Relaxed surfaces of Ta2RhAl3 (P63/mmc)

Miller indices refer to the conventional cell with roughly a = 5.2 Å, c = 8.0 Å. A slab's termination, or an adsorbate's site, needn't be the most stable one. Unless it was free, the lattice is the bulk crystal's, which may come from another functional.

A (10-10) slab with OH added as an adsorbate (12 Al, 1 H, 1 O, 4 Rh and 8 Ta atoms), relaxed in RPBE with the first 12 atoms held:
26
Lattice="5.2096 0 0 0 8.0368 0 0 0 22.4763" pbc="T T F"
Al 2.605 6.028 6.099
Ta 0 4.61 6.612
Ta 0 7.446 6.612
Al 1.231 2.009 6.842
Al 3.978 2.009 6.842
Rh 2.605 0.026 7.568
Rh 2.605 3.993 7.568
Al 1.31 6.028 8.595
Al 3.9 6.028 8.595
Al 2.605 2.009 9.161
Ta 0 0.521 9.283
Ta 0 3.498 9.283
Ta 2.605 4.547 10.689
Ta 2.605 7.487 10.657
Al 0 6.071 10.807
Al 1.305 1.99 11.413
Al 3.905 1.99 11.413
Rh 0 0.014 12.408
Rh 0 4.063 12.359
Al 1.37 6.078 13.112
Al 3.84 6.078 13.112
Ta 2.605 3.503 13.354
Ta 2.605 0.672 13.719
Al 0 2.062 13.851
O 2.605 0.299 15.617
H 2.605 0.974 16.311

A (10-10) slab with OH added as an adsorbate (12 Al, 1 H, 1 O, 4 Rh and 8 Ta atoms), relaxed in RPBE with the first 12 atoms held:
26
Lattice="5.2096 0 0 0 8.0368 0 0 0 22.4763" pbc="T T F"
Al 2.605 6.028 6.099
Ta 0 4.61 6.612
Ta 0 7.446 6.612
Al 1.231 2.009 6.842
Al 3.978 2.009 6.842
Rh 2.605 0.026 7.568
Rh 2.605 3.993 7.568
Al 1.31 6.028 8.595
Al 3.9 6.028 8.595
Al 2.605 2.009 9.161
Ta 0 0.521 9.283
Ta 0 3.498 9.283
Ta 2.6 4.55 10.692
Ta 2.6 7.505 10.692
Al 5.201 6.028 10.809
Al 1.295 2.01 11.374
Al 3.908 2.009 11.419
Rh 0.003 4.034 12.385
Rh 0.004 8.022 12.385
Al 1.354 6.028 13.145
Al 3.822 6.028 13.122
Ta 2.552 0.563 13.382
Ta 2.552 3.456 13.381
Al 0.106 2.01 13.885
O 3.689 2.009 14.893
H 3.506 2.012 15.846

A (10-10) slab (12 Al, 4 Rh and 8 Ta atoms), relaxed in RPBE with the first 12 atoms held:
24
Lattice="5.2096 0 0 0 8.0368 0 0 0 22.4763" pbc="T T F"
Al 2.605 6.028 6.099
Ta 0 4.61 6.612
Ta 0 7.446 6.612
Al 1.231 2.009 6.842
Al 3.978 2.009 6.842
Rh 2.605 0.026 7.568
Rh 2.605 3.993 7.568
Al 1.31 6.028 8.595
Al 3.9 6.028 8.595
Al 2.605 2.009 9.161
Ta 0 0.521 9.283
Ta 0 3.498 9.283
Ta 2.605 4.544 10.697
Ta 2.605 7.511 10.696
Al 0 6.028 10.819
Al 1.294 2.009 11.383
Al 3.915 2.009 11.383
Rh 0 4.043 12.411
Rh 0 8.013 12.414
Al 1.372 6.027 13.142
Al 3.838 6.027 13.142
Ta 2.605 0.586 13.364
Ta 2.605 3.431 13.364
Al 0 2.01 13.878
